Relaxed point defects in CaPtCu4 (P-6m2)

Each is one defect in a periodic cell, named by the atoms that it adds and removes. Nearby atoms may have rearranged, and its site needn't be the most stable one. Unless it was free, the lattice is the bulk crystal's, which may come from another functional.

One Ca vacancy (Ca7Cu32Pt8), relaxed in r2SCAN:
47
Lattice="-2.5355 4.3917 8.278 2.5355 -4.3917 8.278 10.1421 0 0" pbc="T T T"
Cu 2.533 0.03 2.08
Cu 7.607 0.021 2.091
Pt 2.541 -1.461 4.139
Ca 0.001 0 4.092
Ca 5.072 0.001 4.139
Cu 7.603 1.462 4.139
Pt 7.605 -1.465 4.175
Cu 2.537 1.465 4.152
Cu 3.828 -2.213 6.198
Cu 6.291 -2.224 6.241
Cu 8.921 -2.226 6.242
Cu 11.386 -2.212 6.197
Cu 2.536 0.027 6.229
Cu 7.604 0.055 6.242
Cu 1.291 2.182 6.229
Cu 3.786 2.186 6.215
Cu 6.357 2.185 6.187
Cu 8.849 2.183 6.197
Ca 7.607 -4.376 8.278
Cu 10.348 -3.057 8.278
Cu 4.871 -3.043 8.278
Pt 2.536 -1.526 8.278
Pt 7.606 -1.464 8.278
Ca 5.085 -0.007 8.278
Ca 10.13 -0.007 8.278
Cu 2.545 1.469 8.278
Cu 7.598 1.707 8.278
Pt -0.053 2.959 8.278
Pt 5.122 2.957 8.278
Cu 6.291 -2.224 10.315
Cu 8.921 -2.226 10.314
Cu 2.536 0.027 10.327
Cu 7.604 0.055 10.314
Cu 1.291 2.182 10.327
Cu 3.786 2.186 10.341
Cu 3.828 -2.213 10.358
Cu 11.386 -2.212 10.359
Cu 6.357 2.185 10.369
Cu 8.849 2.183 10.359
Pt 2.541 -1.461 12.417
Pt 7.605 -1.465 12.381
Ca 5.072 0.001 12.417
Cu 2.537 1.465 12.404
Cu 7.603 1.462 12.417
Ca 0.001 0 12.464
Cu 2.533 0.03 14.476
Cu 7.607 0.021 14.465
